Relaxed surfaces of NbO3Na (Cc)

Miller indices refer to the conventional cell with roughly a = 16.2 Å, b = 5.0 Å, c = 16.3 Å, beta = 113.4°. A slab's termination, or an adsorbate's site, needn't be the most stable one. Unless it was free, the lattice is the bulk crystal's, which may come from another functional.

A (100) slab (32 Na, 32 Nb and 96 O atoms), relaxed in r2SCAN with the first 64 atoms held:
160
Lattice="10.0109 0 0 0 16.3288 0 0 0 29.6673" pbc="T T F"
O 1.18 4.903 12.03
O 6.186 4.903 12.03
O 3.825 13.067 12.03
O 8.831 13.067 12.03
Nb 4.731 3.453 12.199
Nb 9.736 3.453 12.199
Nb 0.275 11.617 12.199
Nb 5.28 11.617 12.199
O 4.236 7.177 12.313
O 9.241 7.177 12.313
O 0.77 15.341 12.313
O 5.775 15.341 12.313
Nb 2.696 6.113 12.732
Nb 7.702 6.113 12.732
Nb 2.309 14.277 12.732
Nb 7.314 14.277 12.732
O 0.463 2.282 13.34
O 5.469 2.282 13.34
O 4.542 10.446 13.34
O 9.548 10.446 13.34
O 3.638 4.55 13.452
O 8.643 4.55 13.452
O 1.367 12.715 13.452
O 6.373 12.715 13.452
Na 4.695 0.169 13.934
Na 9.7 0.169 13.934
Na 0.311 8.333 13.934
Na 5.316 8.333 13.934
O 2.056 6.862 14.204
O 7.062 6.862 14.204
O 2.949 15.026 14.204
O 7.955 15.026 14.204
Na 2.195 3.23 14.834
Na 7.2 3.23 14.834
Na 2.81 11.394 14.834
Na 7.816 11.394 14.834
O 4.587 8.145 16.031
O 9.592 8.145 16.031
O 0.419 16.309 16.031
O 5.424 16.309 16.031
Na 2.881 6.636 16.282
Na 7.886 6.636 16.282
Na 2.125 14.8 16.282
Na 7.13 14.8 16.282
O 3.645 2.168 16.75
O 8.65 2.168 16.75
O 1.361 10.332 16.75
O 6.366 10.332 16.75
O 2.071 4.543 16.885
O 7.077 4.543 16.885
O 2.934 12.707 16.885
O 7.94 12.707 16.885
Nb 4.739 0.711 17.489
Nb 9.744 0.711 17.489
Nb 0.266 8.876 17.489
Nb 5.272 8.876 17.489
O 1.785 7.779 17.927
O 6.79 7.779 17.927
O 3.221 15.943 17.927
O 8.226 15.943 17.927
Nb 2.721 3.337 18.038
Nb 7.726 3.337 18.038
Nb 2.285 11.501 18.038
Nb 7.29 11.501 18.038
Na 4.128 5.386 8.108
Na 0.877 13.551 8.108
O 7.859 3.134 8.58
O 3.031 3.382 8.569
O 7.158 11.298 8.58
O 1.974 11.546 8.569
Na 4.44 1.682 9.117
Na 0.565 9.847 9.117
Na 9.385 1.586 9.155
Na 5.631 9.751 9.155
O 6.107 5.374 9.334
O 8.91 13.538 9.334
O 1.248 5.451 9.366
O 3.757 13.616 9.366
O 4.558 7.746 9.473
O 0.448 15.911 9.473
O 9.59 7.905 9.581
O 5.426 16.069 9.581
Nb 7.251 3.932 10.02
Nb 7.765 12.096 10.02
Nb 2.219 3.945 10.066
Nb 2.786 12.109 10.066
O 0.733 2.814 10.477
O 5.736 2.845 10.516
O 4.273 10.979 10.477
O 9.281 11.009 10.516
Nb 0.208 6.59 10.588
Nb 5.24 6.575 10.648
Nb 9.777 14.74 10.648
Nb 4.797 14.754 10.588
O 3.711 5.143 10.775
O 8.717 5.138 10.756
O 1.294 13.307 10.775
O 6.299 13.302 10.756
Na 1.761 0.916 11.404
Na 6.718 0.929 11.386
O 3.232 2.629 11.381
O 8.252 2.623 11.38
O 1.747 7.363 11.389
O 6.767 7.388 11.369
Na 3.244 9.08 11.404
Na 8.298 9.093 11.386
O 1.773 10.794 11.381
O 6.765 10.788 11.38
O 3.258 15.527 11.389
O 8.249 15.552 11.369
O 1.215 1.903 18.179
O 6.211 1.911 18.196
O 3.791 10.068 18.179
O 8.806 10.076 18.196
Na 0.738 5.812 18.596
Na 4.267 13.976 18.596
Na 5.774 5.823 18.698
Na 9.242 13.988 18.698
O 4.232 4.15 18.828
O 9.266 4.121 18.761
O 4.326 7.592 18.845
O 0.773 12.314 18.828
O 5.75 12.286 18.761
O 0.679 15.756 18.845
O 9.353 7.624 18.889
O 5.663 15.789 18.889
O 3.701 1.672 19.465
O 8.71 1.674 19.465
O 1.304 9.837 19.465
O 6.307 9.838 19.465
Nb 7.262 0.215 19.616
Nb 2.183 0.253 19.627
Nb 2.822 8.417 19.627
Nb 7.754 8.38 19.616
O 6.741 3.945 19.719
O 1.716 3.974 19.715
O 3.289 12.139 19.715
O 8.275 12.109 19.719
Nb 0.172 2.925 20.204
Nb 5.208 2.875 20.178
Nb 9.808 11.039 20.178
Nb 4.834 11.089 20.204
O 7.328 7.068 20.744
O 2.102 7.172 20.723
O 7.689 15.232 20.744
O 2.904 15.336 20.723
O 1.212 1.411 20.838
O 3.793 9.576 20.838
O 6.184 1.333 20.867
O 8.832 9.498 20.867
Na 3.045 5.152 21.089
Na 1.96 13.316 21.089
Na 0.051 7.656 21.386
Na 4.954 15.821 21.386
Na 7.565 4.916 21.53
Na 7.451 13.081 21.53
O 4.671 3.708 21.639
O 9.526 3.772 21.607
O 0.334 11.872 21.639
O 5.491 11.936 21.607

A (10-1) slab (16 Na, 16 Nb and 48 O atoms), relaxed in r2SCAN with the first 28 atoms held:
80
Lattice="5.0054 0 0 0 17.8418 0 0 0 28.4301" pbc="T T F"
Na 0.378 0.419 12.195
O 4.287 2.422 12.156
Na 2.125 9.34 12.195
O 3.221 11.343 12.156
O 1.367 5.828 12.361
O 1.135 14.749 12.361
Nb 0.275 4.177 12.579
Nb 2.228 13.098 12.579
O 1.797 3.089 12.823
O 0.706 12.01 12.823
Na 3.249 2.011 14.204
O 4.542 4.478 14.187
Na 2.81 6.246 14.226
Na 4.259 10.932 14.204
O 2.966 13.399 14.187
Na 4.698 15.167 14.226
O 2.934 8.681 14.271
O 4.574 17.602 14.271
O 1.75 1.124 15.667
O 0.753 10.045 15.667
Nb 0.218 0.051 15.914
Nb 2.285 8.972 15.914
O 1.361 7.252 16.172
O 1.142 16.173 16.172
O 4.236 1.81 16.338
Na 0.311 3.8 16.274
O 3.273 10.73 16.338
Na 2.192 12.721 16.274
Na 2.534 3.888 7.421
Na 4.975 12.809 7.421
O 0.344 4.226 7.489
O 2.159 13.147 7.489
O 3.206 5.606 8.863
O 4.302 14.527 8.863
Nb 4.803 4.602 9.145
Nb 2.705 13.523 9.145
O 3.693 2.937 9.346
O 3.815 11.858 9.346
O 0.712 6.344 9.591
Na 4.659 8.275 9.611
O 1.79 15.265 9.591
Na 2.849 17.196 9.611
O 1.268 3.925 10.4
O 1.235 12.846 10.4
Nb 2.29 6.092 10.641
Nb 0.213 15.013 10.641
O 2.092 1.027 10.807
O 0.41 9.948 10.807
O 2.915 7.737 10.854
O 4.593 16.657 10.854
Nb 2.76 2.658 11.023
Nb 4.748 11.579 11.023
O 3.809 4.842 11.293
O 3.699 13.763 11.293
O 3.814 8.322 17.18
O 3.694 17.243 17.18
Nb 2.697 1.572 17.464
Nb 4.811 10.493 17.464
O 4.618 5.435 17.6
O 2.89 14.356 17.6
O 2.051 3.219 17.655
O 0.452 12.14 17.655
Nb 0.287 7.06 17.818
Nb 2.216 15.981 17.818
O 1.184 0.306 18.076
O 1.319 9.227 18.076
Na 2.889 4.864 18.859
O 1.843 6.804 18.919
Na 4.619 13.785 18.859
O 0.66 15.724 18.919
O 3.617 1.29 19.139
O 3.891 10.211 19.139
Nb 2.778 8.531 19.342
Nb 4.73 17.452 19.342
O 4.377 7.538 19.612
O 3.131 16.459 19.612
O 0.262 0.001 20.998
O 2.241 8.922 20.998
Na 2.456 0.329 21.061
Na 0.046 9.25 21.061

A (112) slab (24 Na, 24 Nb and 72 O atoms), relaxed in r2SCAN with the first 43 atoms held:
120
Lattice="8.4691 0 0 3.2451 18.8763 0 0 0 26.0264" pbc="T T F"
O 7.74 5.175 10.958
O 4.946 8.691 11.026
O 5.921 2.899 11.205
O 3.069 6.58 11.353
O 6.36 12.907 11.6
Na 10.831 15.942 11.604
Na 7.222 1.103 11.665
O 6.117 15.903 11.783
O 2.899 0.087 12.115
Nb 6.237 4.582 12.07
Na 9.027 6.862 12.07
Na 8.661 10.902 12.136
O 5.633 6.536 12.335
O 7.566 8.851 12.26
Na 4.022 2.116 12.366
Nb 7.745 14.245 12.363
Nb 7.688 17.635 12.426
O 2.317 10.312 12.454
O 4.292 4.344 12.742
O 8.692 15.933 12.68
Nb 5.903 8.516 12.842
O 8.941 13.052 12.899
O 8.915 18.828 12.963
O 0.447 1.361 13.089
O 3.698 14.511 13.058
O 4.016 17.345 13.085
Nb 3.481 5.988 13.186
O 5.083 10.161 13.269
Na 5.203 12.422 13.499
Nb 4.975 15.679 13.517
Nb 1.65 0.158 13.576
O 7.054 4.133 13.576
O 1.82 5.575 13.712
Na 0.736 3.521 13.796
O 3.724 7.981 13.761
O 6.519 14.352 13.833
Nb 3.115 9.906 13.98
O 6.558 17.346 14.125
O 3.044 1.544 14.34
Na 10.604 13.399 14.369
O 6.261 8.084 14.754
O 3.467 11.6 14.821
O 4.441 5.808 15.001
O 7.438 0.784 6.974
O 8.956 10.479 7.157
Na 2.481 5.56 7.843
O 3.832 3.847 7.915
O 10.052 13.598 7.875
Na 2.223 9.14 7.95
Na 3.203 17.848 8.148
O 7.606 13.197 8.16
O 7.432 16.06 8.175
O 7.09 3.831 8.278
Nb 7.172 1.864 8.357
Nb 9.167 11.754 8.362
O 8.901 6.118 8.464
Na 3.678 13.071 8.457
Na 8.481 18.153 8.477
Nb 8.925 14.937 8.649
O 3.517 7.456 8.707
O 5.367 1.531 8.824
O 10.15 16.25 8.91
Nb 7.369 5.573 9.139
O 2.292 11.244 9.101
O 6.376 7.174 9.172
O 5.23 11.545 9.231
O 5.003 17.39 9.349
O 5.491 14.454 9.435
Nb 4.488 3.254 9.455
O 8.205 1.066 9.613
Na 6.731 9.407 9.625
Nb 6.494 12.708 9.706
Nb 6.237 16.206 9.802
O 7.983 11.329 9.875
O 5.127 5.117 10.023
Na 1.894 0.772 10.211
Nb 4.495 7.048 10.15
O 3.059 2.689 10.342
O 8.287 14.479 10.368
O 7.702 17.451 10.483
Na 3.721 10.611 10.739
O 10.036 9.358 15.148
Na 5.798 4.041 15.449
O 4.948 15.843 15.41
O 6.326 11.724 15.493
O 4.435 18.706 15.549
Na 7.5 13.649 15.788
Nb 4.86 7.431 15.931
O 1.58 3.147 16.023
O 4.174 9.394 16.015
Nb 3.01 1.75 16.226
Nb 6.464 17.115 16.156
O 7.297 2.779 16.382
Na 7.396 9.443 16.372
O 9.655 13.3 16.413
O 7.242 18.83 16.441
Na 2.688 5.052 16.503
Nb 4.94 11.227 16.525
O 7.64 15.875 16.618
O 4.314 2.852 16.722
O 3.046 7.291 16.927
Nb 2.04 8.894 16.916
Na 5.906 1.137 17.127
O 5.927 6.951 17.244
O 4.07 12.897 17.261
Nb 3.787 18.37 17.331
Nb 8.745 2.7 17.427
O 11.111 16.991 17.397
Na 4.217 15.193 17.534
O 8.968 8.292 17.557
O 1.862 1.271 17.732
Nb 2.235 12.571 17.699
O 2.278 10.613 17.822
O 5.346 17.265 17.763
O 5.818 10.514 17.868
Na 9.443 15.504 17.896
O 7.928 0.842 18.089
Na 7.87 6.316 18.239
O 8.752 4.176 18.435
O 10.397 13.655 19.06

A (31-4) slab (32 Na, 32 Nb and 96 O atoms), relaxed in r2SCAN with the first 65 atoms held:
160
Lattice="11.0379 0 0 -3.697 18.1581 0 0 0 26.6591" pbc="T T F"
O 2.162 3.265 11.249
Na 5.963 0.689 11.317
O -0.555 9.268 11.304
Nb -3.052 16.67 11.293
Na 6.525 13.522 11.439
Na 3.132 14.02 11.381
O 7.932 6.436 11.548
Nb -1.467 7.431 11.527
Nb 0.971 10.631 11.549
O -2.715 14.95 11.552
O 8.547 0.626 11.784
Na 7.951 4.186 11.814
Na -0.691 14.014 11.825
Nb 2.446 1.325 11.881
Nb 4.747 16.818 11.85
O 9.912 3.174 12.122
Nb 6.299 7.559 12.114
Nb 8.727 10.756 12.095
O -0.664 11.75 12.117
O -1.472 17.514 12.091
Na 3.965 4.322 12.284
Na 0.643 4.622 12.282
O 7.866 8.927 12.296
Nb 10.213 1.456 12.417
O 5.036 14.877 12.479
O 4.057 1.561 12.634
O 7.494 11.906 12.628
O 5.533 5.926 12.666
O 6.835 17.252 12.904
O 1.127 1.706 13.175
O 5.145 8.759 13.166
O 1.578 10.256 13.195
O 2.209 5.811 13.519
O -1.168 7.495 13.465
O 2.66 14.382 13.577
O 4.243 16.926 13.874
O 7.374 4.168 14.04
Na 1.128 7.95 13.972
O -1.682 10.2 14.029
O -0.226 14.533 14.041
O 9.795 1.192 14.276
O 7.078 7.195 14.332
Nb 4.581 14.597 14.321
Na -1.139 16.774 14.345
Na -0.272 11.947 14.409
Na 3.12 11.449 14.466
O 4.527 4.363 14.575
Nb 6.166 5.358 14.555
Nb 8.604 8.558 14.576
O 4.918 12.877 14.58
Na 4.546 2.113 14.842
O 1.446 16.711 14.811
Na 6.942 11.941 14.852
Nb 1.342 14.745 14.877
Nb 6.382 17.41 14.908
O 6.507 1.101 15.149
Nb 2.895 5.486 15.141
Nb 5.323 8.683 15.122
O 6.97 9.677 15.145
O 6.161 15.441 15.119
Na 0.56 2.249 15.312
Na 8.277 2.549 15.309
O 4.461 6.854 15.323
Nb 3.112 17.541 15.444
O 1.632 12.804 15.506
O 5.229 11.941 7.353
O 2.221 0.503 7.489
O 8.958 9.996 7.484
Na 7.061 11.022 8.02
O 10.196 0.466 8.131
O 3.736 2.92 8.109
O 3.385 8.676 8.072
O 2.386 11.579 8.086
O 6.583 4.685 8.204
O 4.907 14.666 8.209
O 0.882 17.194 8.194
Nb 4.003 0.733 8.298
O 5.783 1.497 8.317
O 0.482 8.743 8.251
Na 6.369 16.256 8.326
Na -0.884 15.841 8.412
Nb 4.293 12.966 8.471
Nb 2.067 9.717 8.567
Na 2.912 16.121 8.645
Nb 0.784 0.738 8.794
O 1.001 2.635 8.816
Na 0.133 6.558 8.794
O 2.002 5.394 8.935
O 2.422 13.987 8.88
Nb -1.295 9.625 9
Nb 5.654 3.429 9.053
Na 7.253 6.661 9.122
O -0.385 13.85 9.22
Na 8.346 1.473 9.314
Na 3.907 6.771 9.293
Nb 1.052 12.797 9.255
Nb 2.51 3.752 9.379
O 0.2 10.991 9.384
O -2.566 16.954 9.418
O 9.143 7.884 9.505
O 3.221 0.95 9.992
O 4.332 4.431 10.055
O 8.5 10.683 10.131
O 4.757 12.434 10.184
O 6.742 2.824 10.403
O 5.651 7.885 10.454
O 2.36 9.728 10.482
O 6.082 16.522 10.548
O 0.355 0.851 10.82
O 3.212 16.669 10.925
Na 4.68 10.153 11.038
O -0.221 6.263 11.053
O 1.586 12.459 11.073
O 4.036 9.804 15.596
O 2.211 3.718 15.722
O -3.043 17.652 15.666
O 3.396 15.198 15.902
O 1.715 6.61 16.19
O 9.231 8.406 16.226
O 5.049 17.761 16.18
O 6.466 5.436 16.464
O -0.633 11.927 16.587
O 9.878 2.989 16.732
O 0.618 14.979 16.79
O 7.595 12.542 16.964
O 5.827 8.238 17.098
O 3.778 5.155 17.227
O 2.672 17.254 17.322
Nb 1.232 12.336 17.371
Na 6.561 14.529 17.445
Na 7.554 9.693 17.476
Nb 2.771 3.428 17.577
O 4.156 2.31 17.659
Nb 5.272 6.495 17.655
O 1.653 10.647 17.731
Na 3.624 9.612 17.857
Nb -1.886 12.445 17.915
O 2.811 13.369 17.912
Nb 2.98 15.263 17.943
O 1.378 2.223 18.001
Na -0.367 9.382 18.037
Nb 1.959 6.518 18.144
Na -2.705 18.046 18.066
Na 4.668 0.23 18.359
Nb 10.454 2.628 18.418
Nb -0.23 15.233 18.447
Na 4.732 17.8 18.449
O 3.567 7.428 18.472
O -1.998 14.43 18.471
O -0.769 16.949 18.476
Na 8.128 5.113 18.593
O 4.605 15.512 18.597
O 1.811 4.73 18.804
O 0.658 7.507 18.77
O -2.086 10.926 18.847
O 0.122 13.085 18.756
O 10.078 0.902 18.871
O 6.148 6.109 19.111
O 1.553 15.512 19.25
O 9.645 3.799 19.495
